Relaxed structures: P6/mmm TaB2(10-11) on Pn-3m Cu2O(110)

4 cells of TaB2(10-11) on 2 of Cu2O(110), with [1-210] along [1-10]; the film is strained by −0.3% and −2.7% in the plane and +0.9% along its normal. The learned potential PET-MAD placed the film on the substrate, for up to three pairs of terminations. DFT then relaxed up to 6 Å on each side of the interface, with the rest of the substrate held and the rest of the film rigid, and the same atoms of each slab alone.

The interface (48 B, 64 Cu, 32 O and 24 Ta atoms), relaxed in r2SCAN+rVV10:
168
Lattice="0 5.996 0 -8.4796 0 0 0 0 48" pbc="T T F"
Cu -6.662 3.002 6.561
Cu -2.422 3.002 6.561
O -6.235 0.005 7.243
O -1.995 0.005 7.243
O -8.43 3.002 7.214
O -4.191 3.002 7.214
Cu -5.117 1.411 7.372
Cu -0.877 1.411 7.372
Cu -5.115 4.595 7.376
Cu -0.875 4.595 7.376
Cu -7.337 0.005 8.69
Cu -3.097 0.005 8.69
Cu -7.556 2.997 8.877
Cu -3.316 2.997 8.877
O -8.429 0.005 10.19
O -4.189 0.005 10.19
Cu -5.24 1.518 10.233
Cu -1 1.518 10.233
Cu -5.236 4.486 10.227
Cu -0.996 4.486 10.227
O -6.327 3.004 10.256
O -2.087 3.004 10.256
Cu -7.42 0 11.712
Cu -3.18 0 11.712
Cu -7.42 2.998 11.712
Cu -3.18 2.998 11.712
O -6.36 0 13.211
O -2.12 0 13.211
Cu -5.3 1.499 13.211
Cu -1.06 1.499 13.211
O -4.24 2.998 13.211
O 0 2.998 13.211
Cu -5.3 4.497 13.211
Cu -1.06 4.497 13.211
Cu -7.42 0 14.71
Cu -3.18 0 14.71
Cu -7.42 2.998 14.71
Cu -3.18 2.998 14.71
O -4.24 0 16.209
O 0 0 16.209
Cu -5.3 1.499 16.209
Cu -1.06 1.499 16.209
O -6.36 2.998 16.209
O -2.12 2.998 16.209
Cu -5.3 4.497 16.209
Cu -1.06 4.497 16.209
Cu -7.42 0 17.708
Cu -3.18 0 17.708
Cu -7.42 2.998 17.708
Cu -3.18 2.998 17.708
O -6.36 0 19.207
O -2.12 0 19.207
Cu -5.3 1.499 19.207
Cu -1.06 1.499 19.207
O -4.24 2.998 19.207
O 0 2.998 19.207
Cu -5.3 4.497 19.207
Cu -1.06 4.497 19.207
Cu -7.42 0 20.706
Cu -3.18 0 20.706
Cu -7.42 2.998 20.706
Cu -3.18 2.998 20.706
O -4.24 0 22.205
O 0 0 22.205
Cu -5.3 1.499 22.205
Cu -1.06 1.499 22.205
O -6.36 2.998 22.205
O -2.12 2.998 22.205
Cu -5.3 4.497 22.205
Cu -1.06 4.497 22.205
Cu -7.42 0 23.704
Cu -3.18 0 23.704
Cu -7.42 2.998 23.704
Cu -3.18 2.998 23.704
O -6.172 0.083 25.019
O -1.927 5.834 25.028
Cu -5.146 1.618 25.124
Cu -0.911 4.29 25.124
Cu -0.882 1.358 25.171
Cu -5.124 4.57 25.158
O -4.047 3.096 25.34
O -8.272 2.83 25.362
Cu -3.187 0.132 26.333
Cu -7.486 5.748 26.264
Cu -3.099 2.879 26.924
Cu -7.38 3.058 26.995
O -4.63 0.625 27.349
O -0.346 5.408 27.483
Cu -5.545 5.099 27.953
Cu -1.364 0.859 28.079
Cu -1.157 3.999 28.432
Cu -5.524 1.934 28.49
O -2.257 2.438 28.528
O -6.489 3.618 28.547
Cu -7.53 0.374 28.633
Cu -3.582 0.333 28.977
B -0.238 0.715 30.332
B -4.51 2.173 30.422
B -0.274 3.722 30.427
B -4.502 5.177 30.396
Ta -2.081 2.223 30.695
Ta -6.329 3.69 30.685
Ta -6.309 0.7 30.842
Ta -2.058 5.188 30.828
B -8.158 2.219 30.895
B -3.917 3.681 30.874
B -8.142 5.202 30.919
B -3.918 0.698 31.018
B -2.775 0.712 32.45
B -7.032 2.212 32.451
B -2.792 3.685 32.453
B -7.027 5.186 32.462
Ta -0.377 0.709 32.809
Ta -4.623 2.21 32.848
Ta -4.616 5.19 32.824
Ta -0.378 3.688 32.852
B -2.216 2.197 33.149
B -6.455 3.701 33.15
B -6.467 0.702 33.16
B -2.217 5.194 33.151
B -5.306 0.695 34.552
B -1.067 2.194 34.553
B -5.311 3.698 34.559
B -1.066 5.202 34.55
Ta -2.913 0.697 34.92
Ta -7.146 2.198 34.914
Ta -2.907 3.696 34.91
Ta -7.151 5.198 34.919
B -0.509 0.699 35.26
B -4.749 2.197 35.26
B -0.509 3.696 35.26
B -4.749 5.196 35.26
B -7.875 0.698 36.656
B -3.635 2.197 36.656
B -7.875 3.696 36.656
B -3.635 5.195 36.656
Ta -5.482 0.698 37.004
Ta -1.242 2.197 37.004
Ta -5.482 3.696 37.004
Ta -1.242 5.195 37.004
B -3.086 0.699 37.353
B -7.325 2.197 37.353
B -3.086 3.696 37.353
B -7.325 5.196 37.353
B -1.945 0.699 38.743
B -6.185 2.197 38.743
B -1.945 3.696 38.743
B -6.185 5.196 38.743
Ta -8.027 0.697 39.087
Ta -3.787 2.196 39.087
Ta -8.027 3.695 39.087
Ta -3.787 5.194 39.087
B -5.601 0.699 39.425
B -1.361 2.198 39.425
B -5.601 3.697 39.425
B -1.361 5.196 39.425
B -4.502 0.7 41.125
Ta -2.092 0.699 41.075
Ta -6.331 2.198 41.075
B -0.263 2.199 41.125
B -4.502 3.698 41.125
Ta -2.092 3.697 41.075
Ta -6.331 5.196 41.075
B -0.263 5.197 41.125
B -8.098 0.699 41.498
B -3.858 2.198 41.498
B -8.098 3.697 41.498
B -3.858 5.196 41.498

The strained slab of P6/mmm TaB2(10-11) alone (48 B and 24 Ta atoms), relaxed in r2SCAN+rVV10:
72
Lattice="0 5.996 0 -8.4796 0 0 0 0 25.6" pbc="T T F"
B -0.343 0.689 7.243
B -4.578 2.188 7.244
B -0.339 3.691 7.244
B -4.583 5.19 7.243
B -8.177 2.189 7.511
B -3.938 3.689 7.512
B -3.936 0.691 7.565
B -8.176 5.188 7.567
Ta -6.364 0.694 7.674
Ta -2.12 2.193 7.673
Ta -6.36 3.686 7.673
Ta -2.124 5.185 7.674
B -2.838 0.69 9.322
B -7.075 2.189 9.328
B -2.835 3.689 9.328
B -7.078 5.188 9.321
Ta -0.403 0.69 9.674
Ta -4.643 2.189 9.674
Ta -0.403 3.689 9.674
Ta -4.643 5.188 9.674
B -6.485 0.691 9.999
B -2.241 2.189 9.997
B -6.481 3.689 9.997
B -2.245 5.188 9.999
B -5.328 0.69 11.388
B -1.09 2.189 11.39
B -5.329 3.689 11.39
B -1.088 5.188 11.388
Ta -2.926 0.691 11.76
Ta -7.167 2.19 11.761
Ta -2.927 3.688 11.76
Ta -7.166 5.187 11.76
B -0.532 0.691 12.104
B -4.772 2.19 12.104
B -0.532 3.689 12.104
B -4.772 5.188 12.104
B -7.897 0.691 13.5
B -3.658 2.189 13.5
B -7.897 3.688 13.5
B -3.658 5.188 13.5
Ta -5.504 0.69 13.848
Ta -1.265 2.189 13.848
Ta -5.504 3.688 13.848
Ta -1.265 5.187 13.848
B -3.108 0.691 14.197
B -7.348 2.19 14.197
B -3.108 3.689 14.197
B -7.348 5.188 14.197
B -1.968 0.691 15.587
B -6.208 2.19 15.587
B -1.968 3.689 15.587
B -6.208 5.188 15.587
Ta -8.05 0.69 15.931
Ta -3.81 2.189 15.931
Ta -8.05 3.688 15.931
Ta -3.81 5.187 15.931
B -5.623 0.692 16.269
B -1.384 2.191 16.269
B -5.623 3.69 16.269
B -1.384 5.189 16.269
Ta -2.114 0.691 17.919
Ta -6.354 2.19 17.919
Ta -2.114 3.689 17.919
Ta -6.354 5.188 17.919
B -4.525 0.692 17.969
B -0.285 2.191 17.969
B -4.525 3.69 17.969
B -0.285 5.189 17.969
B -8.12 0.691 18.342
B -3.881 2.19 18.342
B -8.12 3.689 18.342
B -3.881 5.188 18.342
